Relaxed structures from a DFT study of the reaction Si2H6(g) → Si2H5* + H* (dissociative adsorption) at the two atoms of one dimer (bare Si and bare Si) on clean Si(001)-2×1, with one C atom in the nearest like top site that isn't bonded to the site

They can include metastable forms and reference structures, such as a clean host or a free molecule. Learned potentials proposed many of the starting structures, and made any amorphous part.

A slab (CH32Si111), relaxed in r2SCAN+rVV10 with the first 64 atoms held:
144
Lattice="15.3748 0 0 0 15.3748 0 0 0 27.5" pbc="T T F"
H 1.922 0.789 6
H 5.766 0.789 6
H 9.609 0.789 6
H 13.453 0.789 6
H 1.922 3.055 6
H 5.766 3.055 6
H 9.609 3.055 6
H 13.453 3.055 6
H 1.922 4.633 6
H 5.766 4.633 6
H 9.609 4.633 6
H 13.453 4.633 6
H 1.922 6.899 6
H 5.766 6.899 6
H 9.609 6.899 6
H 13.453 6.899 6
H 1.922 8.476 6
H 5.766 8.476 6
H 9.609 8.476 6
H 13.453 8.476 6
H 1.922 10.742 6
H 5.766 10.742 6
H 9.609 10.742 6
H 13.453 10.742 6
H 1.922 12.32 6
H 5.766 12.32 6
H 9.609 12.32 6
H 13.453 12.32 6
H 1.922 14.586 6
H 5.766 14.586 6
H 9.609 14.586 6
H 13.453 14.586 6
Si 1.922 1.922 6.968
Si 5.766 1.922 6.968
Si 9.609 1.922 6.968
Si 13.453 1.922 6.968
Si 1.922 5.766 6.968
Si 5.766 5.766 6.968
Si 9.609 5.766 6.968
Si 13.453 5.766 6.968
Si 1.922 9.609 6.968
Si 5.766 9.609 6.968
Si 9.609 9.609 6.968
Si 13.453 9.609 6.968
Si 1.922 13.453 6.968
Si 5.766 13.453 6.968
Si 9.609 13.453 6.968
Si 13.453 13.453 6.968
Si 0 1.922 8.327
Si 3.844 1.922 8.327
Si 7.687 1.922 8.327
Si 11.531 1.922 8.327
Si 0 5.766 8.327
Si 3.844 5.766 8.327
Si 7.687 5.766 8.327
Si 11.531 5.766 8.327
Si 0 9.609 8.327
Si 3.844 9.609 8.327
Si 7.687 9.609 8.327
Si 11.531 9.609 8.327
Si 0 13.453 8.327
Si 3.844 13.453 8.327
Si 7.687 13.453 8.327
Si 11.531 13.453 8.327
Si 3.916 0.006 9.693
Si 15.356 0.004 9.692
Si 3.848 3.844 9.679
Si 7.622 3.843 9.674
Si 11.548 3.844 9.677
Si 15.303 3.844 9.685
Si 3.917 7.681 9.692
Si 7.66 7.692 9.676
Si 11.606 7.69 9.675
Si 15.356 7.684 9.692
Si 3.866 11.531 9.689
Si 7.629 11.531 9.688
Si 11.544 11.531 9.692
Si 15.31 11.531 9.684
Si 7.66 15.371 9.675
Si 11.606 15.372 9.674
Si 1.956 0.003 10.944
Si 1.883 3.844 10.943
Si 9.579 3.842 10.922
Si 1.956 7.685 10.943
Si 9.638 7.737 10.897
Si 1.892 11.531 10.939
Si 9.638 15.324 10.896
Si 9.578 11.531 10.961
Si 5.728 3.843 11.121
Si 13.414 3.843 11.149
Si 13.423 11.531 11.147
Si 5.809 0.019 11.166
Si 13.477 0.008 11.157
Si 5.809 7.669 11.166
Si 13.477 7.679 11.157
Si 5.747 11.531 11.151
Si 9.626 1.867 12.185
Si 9.627 5.818 12.184
Si 1.923 1.924 12.274
Si 1.923 5.764 12.273
Si 1.924 9.609 12.267
Si 9.61 9.609 12.278
Si 1.925 13.452 12.266
Si 9.61 13.453 12.276
Si 13.428 1.935 12.576
Si 5.795 1.966 12.572
Si 5.794 5.721 12.573
Si 13.429 5.753 12.577
Si 5.773 9.602 12.559
Si 13.45 9.606 12.557
Si 5.774 13.461 12.559
Si 13.45 13.456 12.558
Si 3.747 1.828 13.808
Si 11.36 1.801 13.797
Si 0.1 2.031 13.81
Si 7.875 2.196 13.769
Si 7.876 5.491 13.766
Si 0.101 5.655 13.811
Si 3.746 5.862 13.807
Si 11.36 5.886 13.796
Si 3.739 9.502 13.803
Si 11.421 9.494 13.81
Si 7.804 9.649 13.814
Si 0.109 9.715 13.802
Si 0.109 13.344 13.802
Si 7.806 13.416 13.813
Si 3.739 13.562 13.804
Si 11.42 13.572 13.809
C 8.565 3.844 14.328
Si 10.365 3.844 14.417
Si 0.991 0.002 14.536
Si 2.844 3.845 14.549
Si 0.992 7.683 14.539
Si 2.855 11.532 14.542
Si 10.544 11.532 14.524
Si 8.688 0.111 14.589
Si 8.686 7.579 14.584
Si 8.327 11.532 15.224
Si 3.217 0.005 15.256
Si 10.915 0.005 15.287
Si 0.621 3.843 15.274
Si 3.219 7.684 15.26
Si 10.91 7.683 15.281
Si 0.629 11.53 15.263

A slab (CH38Si113), relaxed in r2SCAN+rVV10 with the first 64 atoms held:
152
Lattice="15.3748 0 0 0 15.3748 0 0 0 27.5" pbc="T T F"
H 1.922 0.789 6
H 5.766 0.789 6
H 9.609 0.789 6
H 13.453 0.789 6
H 1.922 3.055 6
H 5.766 3.055 6
H 9.609 3.055 6
H 13.453 3.055 6
H 1.922 4.633 6
H 5.766 4.633 6
H 9.609 4.633 6
H 13.453 4.633 6
H 1.922 6.899 6
H 5.766 6.899 6
H 9.609 6.899 6
H 13.453 6.899 6
H 1.922 8.476 6
H 5.766 8.476 6
H 9.609 8.476 6
H 13.453 8.476 6
H 1.922 10.742 6
H 5.766 10.742 6
H 9.609 10.742 6
H 13.453 10.742 6
H 1.922 12.32 6
H 5.766 12.32 6
H 9.609 12.32 6
H 13.453 12.32 6
H 1.922 14.586 6
H 5.766 14.586 6
H 9.609 14.586 6
H 13.453 14.586 6
Si 1.922 1.922 6.968
Si 5.766 1.922 6.968
Si 9.609 1.922 6.968
Si 13.453 1.922 6.968
Si 1.922 5.766 6.968
Si 5.766 5.766 6.968
Si 9.609 5.766 6.968
Si 13.453 5.766 6.968
Si 1.922 9.609 6.968
Si 5.766 9.609 6.968
Si 9.609 9.609 6.968
Si 13.453 9.609 6.968
Si 1.922 13.453 6.968
Si 5.766 13.453 6.968
Si 9.609 13.453 6.968
Si 13.453 13.453 6.968
Si 0 1.922 8.327
Si 3.844 1.922 8.327
Si 7.687 1.922 8.327
Si 11.531 1.922 8.327
Si 0 5.766 8.327
Si 3.844 5.766 8.327
Si 7.687 5.766 8.327
Si 11.531 5.766 8.327
Si 0 9.609 8.327
Si 3.844 9.609 8.327
Si 7.687 9.609 8.327
Si 11.531 9.609 8.327
Si 0 13.453 8.327
Si 3.844 13.453 8.327
Si 7.687 13.453 8.327
Si 11.531 13.453 8.327
Si 3.918 0.006 9.693
Si 15.356 0.003 9.693
Si 3.851 3.844 9.681
Si 7.627 3.844 9.676
Si 11.551 3.841 9.675
Si 15.305 3.844 9.687
Si 3.916 7.681 9.691
Si 7.661 7.692 9.674
Si 11.604 7.69 9.673
Si 15.353 7.683 9.69
Si 3.867 11.531 9.69
Si 7.632 11.531 9.689
Si 11.542 11.532 9.692
Si 15.308 11.532 9.683
Si 7.661 15.371 9.675
Si 11.603 15.372 9.676
Si 1.957 0.003 10.943
Si 1.885 3.845 10.946
Si 9.587 3.839 10.923
Si 1.953 7.683 10.937
Si 9.637 7.732 10.897
Si 1.89 11.532 10.938
Si 9.635 15.321 10.901
Si 9.579 11.525 10.966
Si 5.732 3.848 11.123
Si 13.414 3.844 11.148
Si 13.421 11.532 11.145
Si 5.811 0.021 11.166
Si 13.475 0.009 11.158
Si 5.809 7.671 11.162
Si 13.474 7.679 11.155
Si 5.748 11.532 11.151
Si 9.626 1.865 12.189
Si 9.627 5.81 12.178
Si 1.925 1.923 12.274
Si 1.922 5.769 12.275
Si 1.914 9.606 12.258
Si 9.608 9.602 12.278
Si 9.609 13.449 12.279
Si 1.924 13.453 12.269
Si 13.426 1.936 12.577
Si 5.799 1.969 12.572
Si 5.802 5.729 12.573
Si 13.417 5.753 12.573
Si 5.776 9.601 12.556
Si 13.436 9.608 12.552
Si 5.777 13.463 12.559
Si 13.446 13.456 12.558
Si 7.898 5.513 13.743
Si 3.751 1.829 13.806
Si 11.358 1.806 13.8
Si 0.1 2.03 13.809
Si 7.875 2.208 13.774
Si 0.09 5.656 13.805
Si 3.75 5.866 13.805
Si 11.352 5.898 13.796
Si 3.732 9.504 13.783
Si 11.414 9.475 13.815
Si 7.813 9.643 13.8
Si 0.096 9.719 13.793
Si 0.107 13.348 13.803
Si 7.804 13.416 13.817
Si 3.744 13.565 13.803
Si 11.417 13.565 13.813
C 8.561 3.857 14.33
Si 10.364 3.855 14.406
Si 0.994 0.003 14.538
Si 2.851 3.847 14.545
Si 0.966 7.687 14.53
Si 2.857 11.534 14.53
Si 10.549 11.518 14.519
Si 8.681 0.118 14.586
Si 8.629 7.587 14.722
Si 3.197 7.693 15.24
Si 8.332 11.522 15.214
Si 3.221 0.007 15.257
Si 10.905 0.005 15.279
Si 0.628 3.846 15.263
Si 10.943 7.679 15.332
Si 0.634 11.529 15.255
H 5.976 6.464 16.286
H 8.021 7.748 16.399
H 5.321 10.179 16.361
Si 6.698 7.419 17.153
Si 5.648 9.46 17.616
H 7.215 6.724 18.359
H 4.418 9.167 18.39
H 6.586 10.261 18.438

A slab (CH38Si113), relaxed in r2SCAN+rVV10 with the first 64 atoms held:
152
Lattice="15.3748 0 0 0 15.3748 0 0 0 27.5" pbc="T T F"
H 1.922 0.789 6
H 5.766 0.789 6
H 9.609 0.789 6
H 13.453 0.789 6
H 1.922 3.055 6
H 5.766 3.055 6
H 9.609 3.055 6
H 13.453 3.055 6
H 1.922 4.633 6
H 5.766 4.633 6
H 9.609 4.633 6
H 13.453 4.633 6
H 1.922 6.899 6
H 5.766 6.899 6
H 9.609 6.899 6
H 13.453 6.899 6
H 1.922 8.476 6
H 5.766 8.476 6
H 9.609 8.476 6
H 13.453 8.476 6
H 1.922 10.742 6
H 5.766 10.742 6
H 9.609 10.742 6
H 13.453 10.742 6
H 1.922 12.32 6
H 5.766 12.32 6
H 9.609 12.32 6
H 13.453 12.32 6
H 1.922 14.586 6
H 5.766 14.586 6
H 9.609 14.586 6
H 13.453 14.586 6
Si 1.922 1.922 6.968
Si 5.766 1.922 6.968
Si 9.609 1.922 6.968
Si 13.453 1.922 6.968
Si 1.922 5.766 6.968
Si 5.766 5.766 6.968
Si 9.609 5.766 6.968
Si 13.453 5.766 6.968
Si 1.922 9.609 6.968
Si 5.766 9.609 6.968
Si 9.609 9.609 6.968
Si 13.453 9.609 6.968
Si 1.922 13.453 6.968
Si 5.766 13.453 6.968
Si 9.609 13.453 6.968
Si 13.453 13.453 6.968
Si 0 1.922 8.327
Si 3.844 1.922 8.327
Si 7.687 1.922 8.327
Si 11.531 1.922 8.327
Si 0 5.766 8.327
Si 3.844 5.766 8.327
Si 7.687 5.766 8.327
Si 11.531 5.766 8.327
Si 0 9.609 8.327
Si 3.844 9.609 8.327
Si 7.687 9.609 8.327
Si 11.531 9.609 8.327
Si 0 13.453 8.327
Si 3.844 13.453 8.327
Si 7.687 13.453 8.327
Si 11.531 13.453 8.327
Si 3.917 0.007 9.694
Si 15.356 0.003 9.693
Si 3.847 3.843 9.678
Si 7.619 3.844 9.672
Si 11.543 3.843 9.68
Si 15.303 3.844 9.683
Si 3.918 7.68 9.693
Si 7.662 7.692 9.674
Si 11.606 7.69 9.676
Si 15.357 7.685 9.692
Si 3.866 11.531 9.689
Si 7.631 11.531 9.687
Si 11.547 11.531 9.692
Si 15.311 11.531 9.685
Si 7.66 15.37 9.674
Si 11.605 15.372 9.676
Si 1.956 0.003 10.945
Si 1.882 3.841 10.94
Si 9.57 3.842 10.925
Si 1.957 7.684 10.944
Si 9.637 7.736 10.897
Si 1.893 11.53 10.941
Si 9.636 15.325 10.896
Si 9.582 11.53 10.959
Si 5.726 3.843 11.119
Si 13.414 3.844 11.145
Si 5.747 11.532 11.149
Si 5.811 0.022 11.166
Si 13.477 0.008 11.159
Si 5.812 7.666 11.165
Si 13.478 7.681 11.158
Si 13.424 11.531 11.15
Si 9.616 1.864 12.185
Si 9.619 5.821 12.185
Si 1.921 1.924 12.276
Si 1.925 5.761 12.27
Si 1.924 9.608 12.27
Si 9.611 9.608 12.275
Si 1.925 13.453 12.269
Si 9.613 13.452 12.273
Si 13.426 1.937 12.574
Si 5.801 1.97 12.574
Si 5.8 5.718 12.572
Si 13.43 5.752 12.572
Si 5.775 9.6 12.553
Si 13.449 9.607 12.563
Si 5.777 13.464 12.554
Si 13.449 13.455 12.563
Si 3.75 1.828 13.805
Si 11.349 1.813 13.775
Si 0.096 2.032 13.814
Si 7.876 2.212 13.784
Si 7.875 5.475 13.778
Si 0.104 5.654 13.805
Si 3.75 5.861 13.803
Si 11.355 5.876 13.774
Si 3.745 9.498 13.801
Si 11.416 9.493 13.815
Si 7.803 9.647 13.803
Si 0.111 9.716 13.81
Si 0.112 13.345 13.807
Si 7.808 13.421 13.803
Si 3.745 13.566 13.8
Si 11.417 13.572 13.814
C 8.554 3.845 14.37
Si 0.994 0.004 14.538
Si 2.852 3.846 14.547
Si 10.366 3.845 14.472
Si 0.992 7.682 14.538
Si 2.873 11.532 14.537
Si 10.53 11.533 14.527
Si 8.673 0.124 14.591
Si 8.663 7.567 14.584
Si 8.312 11.533 15.22
Si 3.222 0.007 15.258
Si 10.905 0.022 15.267
Si 0.627 3.846 15.272
Si 3.22 7.681 15.256
Si 10.892 7.667 15.262
Si 0.651 11.531 15.263
H 12.92 2.745 16.393
H 10.875 3.983 16.419
H 13.763 6.324 16.389
Si 12.15 3.698 17.227
Si 13.325 5.68 17.653
H 12.477 6.61 18.435
H 11.694 3.029 18.471
H 14.517 5.299 18.454

A slab (CH38Si113), relaxed in r2SCAN+rVV10 with the first 64 atoms held:
152
Lattice="15.3748 0 0 0 15.3748 0 0 0 27.5" pbc="T T F"
H 1.922 0.789 6
H 5.766 0.789 6
H 9.609 0.789 6
H 13.453 0.789 6
H 1.922 3.055 6
H 5.766 3.055 6
H 9.609 3.055 6
H 13.453 3.055 6
H 1.922 4.633 6
H 5.766 4.633 6
H 9.609 4.633 6
H 13.453 4.633 6
H 1.922 6.899 6
H 5.766 6.899 6
H 9.609 6.899 6
H 13.453 6.899 6
H 1.922 8.476 6
H 5.766 8.476 6
H 9.609 8.476 6
H 13.453 8.476 6
H 1.922 10.742 6
H 5.766 10.742 6
H 9.609 10.742 6
H 13.453 10.742 6
H 1.922 12.32 6
H 5.766 12.32 6
H 9.609 12.32 6
H 13.453 12.32 6
H 1.922 14.586 6
H 5.766 14.586 6
H 9.609 14.586 6
H 13.453 14.586 6
Si 1.922 1.922 6.968
Si 5.766 1.922 6.968
Si 9.609 1.922 6.968
Si 13.453 1.922 6.968
Si 1.922 5.766 6.968
Si 5.766 5.766 6.968
Si 9.609 5.766 6.968
Si 13.453 5.766 6.968
Si 1.922 9.609 6.968
Si 5.766 9.609 6.968
Si 9.609 9.609 6.968
Si 13.453 9.609 6.968
Si 1.922 13.453 6.968
Si 5.766 13.453 6.968
Si 9.609 13.453 6.968
Si 13.453 13.453 6.968
Si 0 1.922 8.327
Si 3.844 1.922 8.327
Si 7.687 1.922 8.327
Si 11.531 1.922 8.327
Si 0 5.766 8.327
Si 3.844 5.766 8.327
Si 7.687 5.766 8.327
Si 11.531 5.766 8.327
Si 0 9.609 8.327
Si 3.844 9.609 8.327
Si 7.687 9.609 8.327
Si 11.531 9.609 8.327
Si 0 13.453 8.327
Si 3.844 13.453 8.327
Si 7.687 13.453 8.327
Si 11.531 13.453 8.327
Si 3.916 0.007 9.691
Si 15.355 0.003 9.692
Si 3.848 3.844 9.679
Si 7.626 3.844 9.676
Si 11.549 3.842 9.677
Si 15.302 3.844 9.686
Si 3.916 7.681 9.69
Si 7.662 7.692 9.675
Si 11.606 7.69 9.674
Si 15.355 7.684 9.692
Si 3.866 11.531 9.69
Si 7.632 11.53 9.689
Si 11.546 11.532 9.691
Si 15.31 11.531 9.685
Si 7.66 15.371 9.675
Si 11.603 15.372 9.676
Si 1.955 0.003 10.941
Si 1.883 3.845 10.944
Si 9.584 3.842 10.925
Si 1.956 7.685 10.941
Si 9.639 7.732 10.897
Si 1.893 11.53 10.942
Si 9.635 15.324 10.9
Si 9.583 11.528 10.962
Si 5.728 3.846 11.12
Si 5.748 11.531 11.15
Si 13.423 11.529 11.149
Si 5.809 0.021 11.163
Si 13.475 0.01 11.158
Si 13.413 3.846 11.15
Si 5.808 7.67 11.161
Si 13.475 7.679 11.158
Si 9.623 1.867 12.188
Si 9.625 5.812 12.183
Si 1.922 1.923 12.273
Si 1.92 5.766 12.274
Si 1.924 9.607 12.27
Si 9.616 9.607 12.272
Si 1.923 13.454 12.266
Si 9.608 13.45 12.276
Si 13.424 1.936 12.577
Si 5.794 1.968 12.57
Si 5.794 5.726 12.569
Si 13.417 5.755 12.578
Si 5.776 9.6 12.555
Si 13.44 9.605 12.561
Si 5.772 13.464 12.553
Si 13.447 13.456 12.557
Si 7.884 5.506 13.742
Si 3.747 1.827 13.805
Si 11.355 1.808 13.799
Si 0.098 2.03 13.809
Si 7.87 2.207 13.771
Si 0.094 5.657 13.808
Si 3.747 5.865 13.804
Si 11.35 5.899 13.801
Si 3.744 9.498 13.803
Si 11.413 9.474 13.822
Si 7.82 9.645 13.782
Si 0.104 9.712 13.802
Si 0.108 13.349 13.802
Si 7.799 13.42 13.806
Si 3.741 13.566 13.8
Si 11.417 13.566 13.81
C 8.556 3.856 14.326
Si 10.359 3.856 14.405
Si 0.994 0.004 14.537
Si 2.849 3.846 14.544
Si 0.986 7.682 14.54
Si 2.865 11.532 14.532
Si 10.546 11.521 14.514
Si 8.677 0.118 14.584
Si 8.612 7.585 14.718
Si 8.322 11.529 15.202
Si 3.221 0.006 15.259
Si 10.9 0.005 15.276
Si 0.628 3.844 15.264
Si 3.215 7.682 15.259
Si 10.924 7.676 15.334
Si 0.642 11.53 15.251
H 7.849 7.503 16.311
H 6.118 9.188 16.522
Si 7.096 8.424 17.327
H 9.923 9.834 17.724
H 6.405 7.376 18.119
Si 8.702 9.631 18.534
H 8.098 10.922 18.94
H 9.027 8.826 19.741
